Relaxed surfaces of ErSH (P4/nmm)

Miller indices refer to the conventional cell with roughly a = 3.7 Å, c = 6.5 Å. A slab's termination, or an adsorbate's site, needn't be the most stable one. Unless it was free, the lattice is the bulk crystal's, which may come from another functional.

A (001) slab (4 Er, 4 H and 4 S atoms), relaxed in r2SCAN:
12
Lattice="3.6943 0 0 0 3.6943 0 0 0 26.2776" pbc="T T F"
S 2.771 2.771 7.592
Er 0.924 0.924 8.526
H 2.771 0.924 9.895
H 0.924 2.771 9.895
Er 2.771 2.771 11.276
S 0.924 0.924 12.126
S 2.771 2.771 14.152
Er 0.924 0.924 15.002
H 2.771 0.924 16.383
H 0.924 2.771 16.383
Er 2.771 2.771 17.752
S 0.924 0.924 18.686

A (111) slab (10 Er, 10 H and 10 S atoms), relaxed in r2SCAN:
30
Lattice="5.2246 0 0 2.6123 7.0155 0 0 0 26.3599" pbc="T T F"
S 2.612 1.572 7.726
Er 5.225 0.942 7.993
H 3.729 6.095 8.444
H 6.72 6.095 8.444
S 5.225 3.557 8.659
Er 2.612 4.225 9.024
Er 5.225 6.772 9.987
S 5.225 0.67 10.512
H 3.887 5.067 10.752
H 6.562 5.067 10.752
S 2.612 2.498 11.094
Er 5.225 3.301 11.435
Er 2.612 5.877 12.522
S 5.225 6.647 12.765
H 3.904 4.097 13.18
H 6.545 4.097 13.18
S 5.225 1.548 13.595
Er 2.612 2.318 13.837
Er 5.225 4.894 14.925
S 2.612 5.697 15.266
H 1.337 3.127 15.608
H 3.887 3.127 15.608
S 2.612 0.509 15.847
Er 5.225 1.423 16.373
Er 2.612 3.97 17.336
S 5.225 4.638 17.701
H 1.495 2.1 17.916
H 3.729 2.1 17.916
Er 2.612 0.237 18.367
S 2.612 6.622 18.634

A (212) slab (14 Er, 14 H and 14 S atoms), relaxed in r2SCAN:
42
Lattice="7.486 0 0 -1.8231 8.0571 0 0 0 25.7725" pbc="T T F"
S -1.132 6.982 7.573
H 3.276 7.084 8.159
Er 6.6 0.911 8.303
H 4.412 1.197 8.849
S 6.275 3.502 8.963
Er 1.154 7.579 8.976
S 1.513 1.664 9.319
Er 4.719 5.684 9.42
H 3.315 3.923 9.609
H 2.39 6.027 10.162
Er 1.225 4.045 10.457
S 6.268 0.103 10.686
Er 4.554 2.349 10.82
S -0.369 6.255 10.773
H 3.375 0.328 11.043
H 2.458 2.698 11.796
Er 1.242 0.717 11.91
S 4.431 4.83 12.026
S -0.397 2.873 12.277
Er 2.767 6.97 12.407
H 1.566 5.006 12.521
H 0.644 7.351 13.252
Er -0.557 5.388 13.365
S 4.43 1.428 13.496
S 5.265 7.528 13.747
Er 2.792 3.583 13.863
H 1.575 1.603 13.976
H 0.659 3.973 14.73
Er 6.966 1.952 14.953
S 2.579 6.102 15
S 5.251 4.197 15.086
Er 2.808 0.256 15.316
H -0.18 6.331 15.61
H 0.719 0.378 16.164
Er 4.977 6.674 16.352
S 2.52 2.636 16.454
S 5.244 0.798 16.809
Er 1.056 4.779 16.797
H -0.378 3.104 16.923
Er 4.919 3.389 17.47
H -1.066 5.274 17.613
S 3.342 5.376 18.2

A (110) slab (20 Er, 20 H and 20 S atoms), relaxed in r2SCAN:
60
Lattice="6.511 0 0 0 10.4492 0 0 0 28.3414" pbc="T T F"
H 0.132 1.333 7.937
H 0.135 9.112 7.94
S 1.404 5.224 8.507
S 4.341 2.782 8.832
S 4.343 7.666 8.833
S 2.493 -0.001 8.922
Er 5.296 10.447 8.939
Er 1.537 2.48 8.999
Er 1.541 7.967 9.001
Er 5.294 5.224 9.15
H 0.08 1.278 10.292
H 0.084 9.168 10.294
H 6.475 3.905 10.468
H 6.481 6.544 10.468
Er 5.076 2.608 11.537
S 4.179 5.225 11.544
Er 5.09 7.84 11.54
Er 1.487 0 11.56
S 2.257 2.622 11.558
Er 1.367 5.223 11.571
S 2.268 7.826 11.56
S 4.337 10.448 11.554
H 0.019 1.32 12.872
H 6.487 3.933 12.867
H 6.5 6.516 12.867
H 0.034 9.127 12.873
S 2.267 0.002 14.175
Er 5.148 0.003 14.159
Er 1.363 2.61 14.182
S 4.244 2.61 14.167
S 2.236 5.223 14.169
Er 5.094 5.221 14.163
Er 1.417 7.84 14.178
S 4.275 7.839 14.172
H 6.492 1.292 15.469
H 6.477 3.934 15.469
H 0.011 6.546 15.474
H 0.024 9.129 15.474
Er 1.435 0.004 16.805
S 2.174 2.614 16.787
Er 5.024 2.612 16.782
Er 1.421 5.221 16.801
S 4.243 5.235 16.781
S 2.332 7.836 16.797
Er 5.144 7.838 16.77
S 4.254 10.439 16.784
H 0.03 6.517 17.874
H 0.036 9.156 17.873
H 6.431 1.335 18.05
H 6.427 3.894 18.048
Er 1.217 7.837 19.191
Er 4.974 0.132 19.342
Er 4.97 5.095 19.341
Er 1.215 2.614 19.403
S 4.018 2.613 19.419
S 2.168 5.395 19.509
S 2.17 10.279 19.51
S 5.106 7.838 19.834
H 6.379 1.279 20.404
H 6.376 3.949 20.402

A (313) slab (20 Er, 20 H and 20 S atoms), relaxed in r2SCAN:
60
Lattice="7.486 0 0 -1.8231 11.5394 0 0 0 26.5264" pbc="T T F"
S -1.076 9.936 7.588
H 3.317 9.97 8.16
Er 6.622 0.258 8.562
S 6.411 6.284 8.612
H 4.433 0.487 9.134
H 3.209 6.4 9.113
Er 1.205 10.346 9.054
Er 4.87 8.361 9.205
S 6.289 2.74 9.556
S 1.535 0.873 9.682
H 2.365 8.623 9.986
Er 1.159 6.722 10.084
H 3.321 3.096 10.232
Er 4.731 4.886 10.249
S -0.35 8.832 10.716
S 4.46 10.676 10.812
H 2.374 5.09 11.05
Er 1.226 3.091 11.098
Er 4.568 1.376 11.229
H 1.578 10.876 11.201
S -0.383 5.253 11.717
S 4.413 7.204 11.704
Er -0.577 11.162 12.13
H 1.548 7.33 12.234
H 2.457 1.597 12.256
Er 2.769 9.302 12.365
S 4.437 3.686 12.74
S 7.084 1.704 12.759
H 1.571 3.791 13.244
Er -0.596 7.603 13.17
H 0.639 9.568 13.283
Er 2.806 5.757 13.357
S 4.435 0.116 13.768
S 5.259 9.673 13.787
Er -0.559 4.058 14.161
H 1.576 0.223 14.27
H 0.662 6.029 14.292
Er 2.787 2.198 14.397
S 5.283 6.156 14.823
S 2.594 8.106 14.809
Er 6.951 0.444 15.297
H 0.632 2.484 15.325
Er 0.984 10.268 15.429
H -0.164 8.269 15.477
S 5.237 2.683 15.714
S 2.56 4.528 15.81
Er 4.966 8.473 16.277
H -1.111 10.263 16.295
Er 1.051 6.637 16.443
H -0.155 4.737 16.541
S 2.498 0.947 16.844
S 3.407 10.619 16.971
Er 4.826 4.998 17.322
H 7.086 1.333 17.393
H -0.999 6.959 17.414
Er 1.005 3.013 17.473
S 3.285 7.076 17.914
Er 4.897 1.562 17.964
H 6.379 3.39 18.366
S 3.286 3.424 18.938

A (312) slab (20 Er, 20 H and 20 S atoms), relaxed in r2SCAN:
60
Lattice="8.348 0 0 1.8084 9.6806 0 0 0 26.4301" pbc="T T F"
H 5.94 1.85 7.24
H 0.394 1.536 7.272
S 3.289 4.554 7.721
Er 7.091 0.124 7.796
H 7.857 4.383 8.406
S 6.758 8.41 8.401
Er 1.304 3.05 8.577
Er 5.34 3.299 8.683
S 1.889 7.792 8.806
H 5.851 5.507 8.897
S 3.209 1.578 9.637
Er 7.82 6.334 9.6
Er 4.009 6.337 9.771
S 7.272 1.569 9.864
H 4.246 8.47 10.193
S 1.368 4.59 10.756
H 5.932 6.883 10.844
Er 6.087 9.131 10.946
Er 2.463 9.394 11.056
S 5.044 4.136 11.178
H 0.935 1.833 11.559
S 8.468 7.935 11.716
Er 2.793 2.612 12.148
H 2.475 0.227 12.198
Er 7.437 2.847 12.221
S 3.285 7.11 12.325
H 7.503 5.04 12.395
S 5.107 1.318 12.799
H 5.845 8.169 13.051
Er 5.657 5.871 13.172
Er 9.404 5.713 13.258
H 0.868 3.415 13.379
S 8.146 0.585 13.631
H 7.558 6.544 14.035
S 3.428 4.474 14.105
H 2.429 1.676 14.232
Er 7.624 8.738 14.209
Er 3.92 8.972 14.283
S 6.593 3.649 14.714
H 3.969 0.07 14.872
S 1.669 7.448 15.252
Er 4.251 2.19 15.374
Er 0.626 2.453 15.484
H 9.129 4.701 15.586
S 5.345 6.994 15.674
H 2.467 3.114 16.237
S 5.981 0.335 16.566
Er 2.704 5.247 16.659
S 1.696 0.325 16.794
Er 7.241 5.25 16.83
H 9.21 6.077 17.534
S 4.824 3.793 17.624
Er 9.721 8.285 17.747
Er 5.409 8.534 17.853
S 8.303 3.174 18.029
H 7.204 7.202 18.024
Er 6.162 1.779 18.634
S 3.424 7.03 18.709
H 7.313 0.054 19.19
H 4.511 0.367 19.158
